Relaxed crystal structures

Cu2ZnTiSe4 (I-4), relaxed in r2SCAN+rVV10:
{"group": "I-4", "cell": {"a": 5.585, "c": 11.113}, "sites": [["Cu", "2a", 0, 0, 0], ["Ti", "2b", 0, 0, 0.5], ["Cu", "2c", 0, 0.5, 0.25], ["Zn", "2d", 0, 0.5, 0.75], ["Se", "8g", 0.246, 0.2525, 0.1244]]}

Cu5ScSe4 (I-4), relaxed in r2SCAN+rVV10:
{"group": "I-4", "cell": {"a": 5.701, "c": 11.468}, "sites": [["Sc", "2a", 0, 0, 0], ["Cu", "2c", 0, 0.5, 0.25], ["Cu", "4e", 0, 0, 0.2454], ["Cu", "4f", 0, 0.5, 0.0215], ["Se", "8g", 0.2699, 0.2451, 0.1267]]}

Cu4WSe5 (I-4), relaxed in r2SCAN+rVV10:
{"group": "I-4", "cell": {"a": 8.967, "c": 5.396}, "sites": [["W", "2a", 0, 0, 0], ["Cu", "8g", 0.0701, 0.2897, 0.0305], ["Se", "8g", 0.1908, 0.1004, 0.2603], ["Se", "2c", 0, 0.5, 0.25]]}

Cu4NiTiSe4 (I-4), relaxed in r2SCAN+rVV10:
{"group": "I-4", "cell": {"a": 5.581, "c": 11.297}, "sites": [["Ti", "2a", 0, 0, 0], ["Ni", "2c", 0, 0.5, 0.25], ["Cu", "4e", 0, 0, 0.245], ["Cu", "4f", 0, 0.5, 0.0156], ["Se", "8g", 0.2616, 0.2434, 0.1258]]}

Cu4NiTiSe4 (C2), relaxed in r2SCAN+rVV10:
{"group": "I2", "cell": {"a": 5.469, "b": 11.335, "c": 5.652, "beta": 90.35}, "sites": [["Ti", "2a", 0, 0, 0], ["Cu", "2a", 0, 0.244, 0], ["Cu", "2a", 0, 0.7593, 0], ["Cu", "2b", 0.5, 0.2518, 0], ["Ni", "2b", 0.5, 0.0237, 0], ["Cu", "2b", 0.5, 0.4799, 0], ["Se", "4c", 0.2458, 0.1224, 0.2656], ["Se", "4c", 0.7224, 0.8795, 0.2356]]}
